Relaxed structures: P63/mmc Hf(0001) on P63mc GaN(0001)B

4 cells of Hf(0001) on 4 of GaN(0001)B, with [2-1-10] along [11-20]; the film is strained by +0.0% and +0.0% in the plane and +0.0% along its normal. The learned potential PET-MAD placed the film on the substrate, for up to three pairs of terminations. DFT then relaxed up to 6 Å on each side of the interface, with the rest of the substrate held and the rest of the film rigid, and the same atoms of each slab alone.

The interface (Ga36Hf20N36), relaxed in r2SCAN+rVV10:
92
Lattice="6.3647 0 0 3.1824 5.512 0 0 0 48" pbc="T T F"
N 3.184 5.51 6.894
Ga 1.424 0.818 7.995
Ga 4.944 0.817 7.995
Ga 3.183 3.868 7.992
N 3.182 1.832 8.421
Ga 6.364 3.672 8.593
N 6.365 1.86 8.874
N 4.795 4.577 8.873
N 7.934 4.577 8.873
Ga 3.182 1.835 10.567
Ga 6.365 1.818 10.8
Ga 4.758 4.6 10.801
Ga 7.971 4.6 10.8
N 1.62 0.933 11.362
N 4.744 0.933 11.362
N 3.182 3.638 11.362
N 6.364 3.672 11.402
Ga 1.591 0.919 13.325
Ga 4.774 0.919 13.325
Ga 3.182 3.675 13.325
Ga 6.365 3.675 13.325
N 3.182 1.837 13.964
N 6.365 1.837 13.964
N 4.774 4.593 13.964
N 7.956 4.593 13.964
Ga 3.182 1.837 15.916
Ga 6.365 1.837 15.916
Ga 4.774 4.593 15.916
Ga 7.956 4.593 15.916
N 1.591 0.919 16.556
N 4.774 0.919 16.556
N 3.182 3.675 16.556
N 6.365 3.675 16.556
Ga 1.591 0.919 18.508
Ga 4.774 0.919 18.508
Ga 3.182 3.675 18.508
Ga 6.365 3.675 18.508
N 3.182 1.837 19.147
N 6.365 1.837 19.147
N 4.774 4.593 19.147
N 7.956 4.593 19.147
Ga 3.182 1.837 21.099
Ga 6.365 1.837 21.099
Ga 4.774 4.593 21.099
Ga 7.956 4.593 21.099
N 1.591 0.919 21.738
N 4.774 0.919 21.738
N 3.182 3.675 21.738
N 6.365 3.675 21.738
Ga 1.591 0.919 23.691
Ga 4.774 0.919 23.691
Ga 3.182 3.675 23.691
Ga 6.365 3.675 23.691
N 3.182 1.837 24.33
N 6.365 1.837 24.33
N 4.774 4.593 24.33
N 7.956 4.593 24.33
Ga 3.196 1.845 26.28
Ga 6.352 1.845 26.281
Ga 4.774 4.579 26.28
Ga 7.957 4.594 26.258
N 1.592 0.919 26.874
N 4.774 0.912 26.923
N 3.177 3.678 26.923
N 6.371 3.678 26.925
Ga 1.592 0.919 28.767
Ga 4.772 0.741 28.874
Ga 3.028 3.764 28.874
Ga 6.516 3.763 28.875
N 3.169 1.831 29.557
N 6.38 1.829 29.562
N 4.773 4.611 29.563
Hf 0 -0.001 31.075
Hf 3.184 0.001 31.079
Hf 1.593 2.757 31.08
Hf 4.778 2.758 31.075
Hf 4.775 0.915 33.534
Hf 3.18 3.677 33.534
Hf 6.371 3.678 33.536
Hf 1.593 0.919 33.563
Hf 1.59 2.755 36.066
Hf 4.773 2.755 36.066
Hf 3.181 5.511 36.066
Hf 6.364 5.511 36.066
Hf 1.59 0.916 38.628
Hf 4.772 0.916 38.628
Hf 3.181 3.672 38.628
Hf 6.363 3.672 38.628
Hf 4.769 2.755 41.049
Hf 7.952 2.755 41.049
Hf 6.36 5.511 41.049
Hf 9.543 5.511 41.049

The strained slab of P63/mmc Hf(0001) alone (Hf20), relaxed in r2SCAN+rVV10:
20
Lattice="6.3647 0 0 3.1824 5.512 0 0 0 23.04" pbc="T T F"
Hf 1.594 2.754 6.589
Hf 4.777 2.754 6.589
Hf 3.186 5.51 6.589
Hf 6.368 5.51 6.589
Hf 1.603 0.921 8.95
Hf 4.785 0.921 8.949
Hf 3.194 3.677 8.949
Hf 6.376 3.677 8.949
Hf 0.01 0.002 11.519
Hf 3.193 0.002 11.519
Hf 1.602 2.758 11.519
Hf 4.784 2.758 11.519
Hf 1.601 0.919 14.082
Hf 4.783 0.919 14.082
Hf 3.192 3.675 14.082
Hf 6.374 3.675 14.082
Hf 0.007 0.002 16.503
Hf 3.189 0.002 16.503
Hf 1.598 2.758 16.503
Hf 4.78 2.758 16.503
